Relaxed surfaces of GeBeF6 (R-3)

Miller indices refer to the conventional cell with roughly a = 4.7 Å, c = 12.2 Å. A slab's termination, or an adsorbate's site, needn't be the most stable one. Unless it was free, the lattice is the bulk crystal's, which may come from another functional.

A (01-12) slab (4 Be, 24 F and 4 Ge atoms), relaxed in r2SCAN with the first 14 atoms held:
32
Lattice="4.7004 0 0 0 4.9115 0 0 0 27.5212" pbc="T T F"
F 3.8 2.076 11.694
F 3.286 4.567 11.693
Be 0 0.62 12.064
Ge 2.35 3.075 12.064
F 1.414 1.584 12.436
F 0.901 4.075 12.434
F 4.187 0.722 13.736
F 2.864 3.179 13.785
F 0.936 2.318 15.085
F 1.45 4.738 15.087
Ge 0 0.826 15.457
Be 2.35 3.282 15.457
F 3.251 1.826 15.827
F 3.765 4.246 15.829
F 4.271 0.352 6.893
F 1.088 1.898 8.24
F 1.483 4.256 8.27
Ge 0.027 0.431 8.535
Be 2.299 2.907 8.847
F 3.322 1.526 8.95
F 3.732 3.858 8.961
F 0.487 0.514 10.311
F 1.795 2.967 10.368
F 0.555 0.935 17.153
F 1.863 3.388 17.21
F 3.319 0.044 18.56
F 3.729 2.375 18.571
Be 0.051 0.995 18.675
Ge 2.323 3.47 18.986
F 1.262 2.004 19.281
F 0.867 4.557 19.252
F 2.78 3.549 20.628

A (01-12) slab (4 Be, 24 F and 4 Ge atoms), relaxed in r2SCAN with the first 13 atoms held:
32
Lattice="4.7004 0 0 0 4.9115 0 0 0 26.1714" pbc="T T F"
Be 0 0.207 10.714
Ge 2.35 2.662 10.714
F 1.414 1.171 11.086
F 0.901 3.662 11.085
F 4.187 0.309 12.386
F 2.864 2.766 12.436
F 0.936 1.904 13.736
F 1.45 4.325 13.737
Ge 0 0.413 14.107
Be 2.35 2.869 14.107
F 3.251 1.413 14.478
F 3.765 3.833 14.479
F 1.836 2.972 15.779
F 1.065 1.497 6.717
F 1.53 3.799 6.741
Ge 0.07 4.909 7.233
F 3.249 1.049 7.453
Be 2.293 2.485 7.474
F 3.745 3.34 7.47
F 0.568 0.089 8.93
F 1.777 2.547 8.95
F 3.77 1.631 10.24
F 3.299 4.115 10.229
F 0.548 0.544 15.751
F 3.264 4.563 17.013
F 3.735 2.042 17.168
Ge 2.302 3.115 17.553
Be 4.445 0.57 17.742
F 0.867 4.175 17.856
F 1.345 1.693 18.009
F 3.947 0.602 19.194
F 2.919 3.362 19.197

A (11-20) slab (5 Be, 30 F and 5 Ge atoms), relaxed in r2SCAN with the first 14 atoms held:
40
Lattice="4.9115 0 0 0.4131 6.7857 0 0 0 26.2002" pbc="T T F"
F 5.015 1.721 11.264
F 3.662 3.763 11.65
F 1.904 6.414 11.686
F 1.171 3.764 12.164
F 4.325 6.415 12.2
F 2.558 1.672 12.586
Be 2.456 0 13.1
Ge 2.662 3.393 13.1
F 2.766 5.114 13.614
F 0.999 0.37 14.001
F 4.154 3.021 14.036
F 3.42 0.372 14.515
F 1.663 3.023 14.55
F 0.309 5.064 14.936
F 3.649 3.472 6.799
F 1.17 3.706 7.43
F 2.562 1.427 7.888
Ge 2.659 3.358 8.171
F 2.887 5.377 8.437
Be 2.367 0.11 8.712
F 0.89 0.361 9.268
F 4.075 3.102 9.296
F 1.673 3.109 9.766
F 3.367 0.397 9.91
F 5.205 5.103 10.223
Be 0.239 3.439 10.623
Ge 4.901 0.014 10.792
Ge 0.423 6.772 15.408
Be 5.085 3.346 15.577
F 0.12 1.683 15.977
F 1.958 6.389 16.29
F 3.651 3.677 16.435
F 1.25 3.684 16.904
F 4.435 6.425 16.932
Be 2.957 6.676 17.489
F 2.438 1.408 17.763
Ge 2.665 3.427 18.029
F 2.763 5.359 18.312
F 4.155 3.08 18.771
F 1.675 3.314 19.401

A (10-14) slab (5 Be, 30 F and 5 Ge atoms), relaxed in r2SCAN:
40
Lattice="4.7004 0 0 0 6.7983 0 0 0 26.7271" pbc="T T F"
F 0.989 6.625 6.859
F 3.285 0.384 7.505
F 4.461 4.841 8.232
Ge 0.062 0.026 8.262
F 0.438 1.995 8.321
Be 4.626 3.395 8.817
F 3.179 3.024 9.372
F 1.446 6.469 9.393
F 3.837 0.221 9.895
F 0.854 3.728 10.067
Be 2.473 6.703 10.77
F 1.864 1.555 10.9
F 2.874 4.977 10.874
Ge 2.351 3.272 10.974
F 3.843 2.825 11.849
F 0.947 6.216 11.886
F 3.278 0.136 12.334
F 1.458 3.547 12.489
F 0.515 1.453 13.368
Be 0 3.101 13.364
F 4.185 4.749 13.359
Ge 0 6.5 13.364
F 3.243 2.655 14.239
F 1.423 6.066 14.393
F 3.753 6.784 14.842
F 0.858 3.376 14.878
Ge 2.349 2.929 15.753
F 2.836 4.646 15.827
F 1.826 1.224 15.853
Be 2.228 6.296 15.958
F 3.846 2.473 16.66
F 0.863 5.98 16.832
F 3.254 6.53 17.334
F 1.522 3.178 17.355
Be 0.075 2.807 17.91
F 4.263 4.206 18.406
F 0.239 1.36 18.495
Ge 4.639 6.176 18.465
F 1.415 5.817 19.222
F 3.711 6.375 19.868

A (11-26) slab (7 Be, 42 F and 7 Ge atoms), relaxed in r2SCAN with the first 24 atoms held:
56
Lattice="6.7983 0 0 -3.2499 7.4646 0 0 0 25.9554" pbc="T T F"
F 0.317 0.16 11.011
F -0.929 2.29 11.265
F -2.223 5.195 11.288
Be 0.746 1.805 11.434
Ge 4.145 1.805 11.434
F 2.421 1.32 11.604
F 0.465 5.879 11.581
F 1.176 3.449 11.858
F 3.865 3.185 12.554
F 4.576 0.756 12.831
F 2.62 5.315 12.808
Ge 0.895 4.83 12.978
Be 4.295 4.83 12.978
F 0.465 1.439 13.124
F -0.829 4.344 13.147
F -2.074 6.474 13.401
F 0.615 6.21 14.098
F 2.62 0.875 14.352
F 1.326 3.781 14.375
Ge 0.895 0.39 14.521
Be 4.295 0.39 14.521
F 4.013 4.464 14.668
F 2.719 7.369 14.691
F 4.724 2.035 14.945
F 0.772 1.783 7.048
F 0.438 4.362 6.981
F 2.631 3.293 7.981
Ge 0.653 3.098 8.108
F 5.494 2.782 8.272
F -3.031 7.259 8.502
Be 4.066 3.368 8.618
F 4.413 4.88 8.745
F 0.419 4.505 9.403
F 0.97 2.176 9.635
F -0.818 6.602 9.67
Ge -2.648 6.295 9.847
F 2.359 5.786 9.99
Be 0.677 5.927 10.013
F 3.694 2.925 10.094
F 4.404 0.511 10.264
F 0.637 1.683 15.692
Be 1.114 3.732 15.942
F -1.903 6.734 15.861
F -0.568 3.873 15.965
Ge 4.439 3.364 16.108
F 4.071 0.018 16.32
F 2.609 3.057 16.285
F 1.372 5.154 16.553
F 4.176 4.78 17.211
Be -2.275 6.291 17.338
F 4.822 2.4 17.453
F 3.095 6.878 17.684
Ge 1.137 6.561 17.847
F -0.84 6.366 17.975
F 4.269 0.412 18.908
F 1.353 5.298 18.975
